Relaxed structures: Cs2MgPbSe4

In Cs2MgPbSe4, a fraction x of the Se atoms was replaced by S. Every composition used one cell of 8 atoms with 4 of these sites, and the atoms and the lattice relaxed.

Cs2MgPbSe4 (I-42m), relaxed in optB86b-vdW (VASP):
{"group": "I-42m", "cell": {"a": 8.594, "c": 7.152}, "sites": [["Cs", "4c", 0, 0.5, 0], ["Mg", "2a", 0, 0, 0], ["Pb", "2b", 0, 0, 0.5], ["Se", "8i", 0.1631, 0.1631, 0.7527]]}

Cs2MgPbSe4 (I-42m), relaxed in r2SCAN+SOC (our DFT code):
{"group": "I-42m", "cell": {"a": 8.727, "c": 7.162}, "sites": [["Cs", "4c", 0, 0.5, 0], ["Mg", "2a", 0, 0, 0], ["Pb", "2b", 0, 0, 0.5], ["Se", "8i", 0.1581, 0.1581, 0.75]]}

Cs2MgPbSe3S (Cm), relaxed in PBEsol (our DFT code):
{"group": "Cm", "cell": {"a": 7.038, "b": 11.757, "c": 7.057, "beta": 119.87}, "sites": [["Cs", "4b", 0.2492, 0.2501, 0.4987], ["Mg", "2a", 0.0096, 0, 0.0095], ["Pb", "2a", 0.4982, 0, 0.0023], ["S", "2a", 0.4035, 0, 0.3044], ["Se", "2a", 0.0876, 0, 0.6804], ["Se", "4b", 0.2513, 0.3336, 0.003]]}

Cs2MgPbSe3S (Cm), relaxed in r2SCAN (our DFT code):
{"group": "Cm", "cell": {"a": 7.108, "b": 12.076, "c": 7.157, "beta": 119.76}, "sites": [["Cs", "4b", 0.2492, 0.25, 0.4989], ["Mg", "2a", 0.0092, 0, 0.0089], ["Pb", "2a", 0.4981, 0, 0.0023], ["S", "2a", 0.4001, 0, 0.2982], ["Se", "2a", 0.0908, 0, 0.6863], ["Se", "4b", 0.2517, 0.339, 0.0033]]}

Cs2MgPbSe2S2 (C2), relaxed in PBEsol (our DFT code):
{"group": "C2", "cell": {"a": 10.928, "b": 8.412, "c": 6.985, "beta": 129.55}, "sites": [["Cs", "2a", 0, 0.4993, 0], ["Cs", "2b", 0, 0.4983, 0.5], ["Mg", "2a", 0, 0.0102, 0], ["Pb", "2b", 0, 0.0017, 0.5], ["S", "4c", 0.1534, 0.1578, 0.4051], ["Se", "4c", 0.1648, 0.8375, 0.9167]]}

Cs2MgPbSe2S2 (C2), relaxed in r2SCAN (our DFT code):
{"group": "C2", "cell": {"a": 11.113, "b": 8.585, "c": 7.051, "beta": 129.3}, "sites": [["Cs", "2a", 0, 0.499, 0], ["Cs", "2b", 0, 0.4984, 0.5], ["Mg", "2a", 0, 0.0094, 0], ["Pb", "2b", 0, 0.002, 0.5], ["S", "4c", 0.1494, 0.154, 0.4008], ["Se", "4c", 0.161, 0.8416, 0.9129]]}

Cs2MgPbSe2S2 (C2), relaxed in optB86b-vdW (VASP):
{"group": "C2", "cell": {"a": 10.994, "b": 8.452, "c": 7.043, "beta": 129.69}, "sites": [["Cs", "2a", 0, 0.498, 0], ["Cs", "2b", 0, 0.4991, 0.5], ["Mg", "2a", 0, 0.0105, 0], ["Pb", "2b", 0, 0.0018, 0.5], ["S", "4c", 0.1547, 0.1585, 0.4036], ["Se", "4c", 0.1652, 0.8368, 0.9196]]}

Cs2MgPbSe2S2 (C2), relaxed in r2SCAN+SOC (our DFT code):
{"group": "C2", "cell": {"a": 11.108, "b": 8.581, "c": 7.048, "beta": 129.3}, "sites": [["Cs", "2a", 0, 0.4991, 0], ["Cs", "2b", 0, 0.4983, 0.5], ["Mg", "2a", 0, 0.0095, 0], ["Pb", "2b", 0, 0.0019, 0.5], ["S", "4c", 0.1493, 0.1539, 0.4012], ["Se", "4c", 0.1609, 0.8418, 0.9123]]}

Cs2MgPbSeS3 (Cm), relaxed in PBEsol (our DFT code):
{"group": "Cm", "cell": {"a": 6.935, "b": 12.082, "c": 6.702, "beta": 120.88}, "sites": [["Cs", "4b", 0.2511, 0.2493, 0.5008], ["Mg", "2a", 0.4987, 0.5, 0.9886], ["Pb", "2a", 0.4964, 0, 0.9991], ["S", "2a", 0.0877, 0.5, 0.6797], ["S", "4b", 0.2478, 0.1529, 0.9968], ["Se", "2a", 0.4195, 0.5, 0.3374]]}

Cs2MgPbSeS3 (Cm), relaxed in r2SCAN (our DFT code):
{"group": "Cm", "cell": {"a": 6.999, "b": 12.243, "c": 6.863, "beta": 120.54}, "sites": [["Cs", "4b", 0.2508, 0.2498, 0.5012], ["Mg", "2a", 0.4994, 0.5, 0.99], ["Pb", "2a", 0.4961, 0, 0.9984], ["S", "2a", 0.0929, 0.5, 0.6898], ["S", "4b", 0.2477, 0.1503, 0.9964], ["Se", "2a", 0.4146, 0.5, 0.3266]]}

Cs2MgPbS4 (I-42m), relaxed in optB86b-vdW (VASP):
{"group": "I-42m", "cell": {"a": 8.291, "c": 6.94}, "sites": [["Cs", "4c", 0, 0.5, 0], ["Mg", "2a", 0, 0, 0], ["Pb", "2b", 0, 0, 0.5], ["S", "8i", 0.1582, 0.1582, 0.7528]]}

Cs2MgPbS4 (I-42m), relaxed in r2SCAN+SOC (our DFT code):
{"group": "I-42m", "cell": {"a": 8.419, "c": 6.941}, "sites": [["Cs", "4c", 0, 0.5, 0], ["Mg", "2a", 0, 0, 0], ["Pb", "2b", 0, 0, 0.5], ["S", "8i", 0.1535, 0.1535, 0.7494]]}
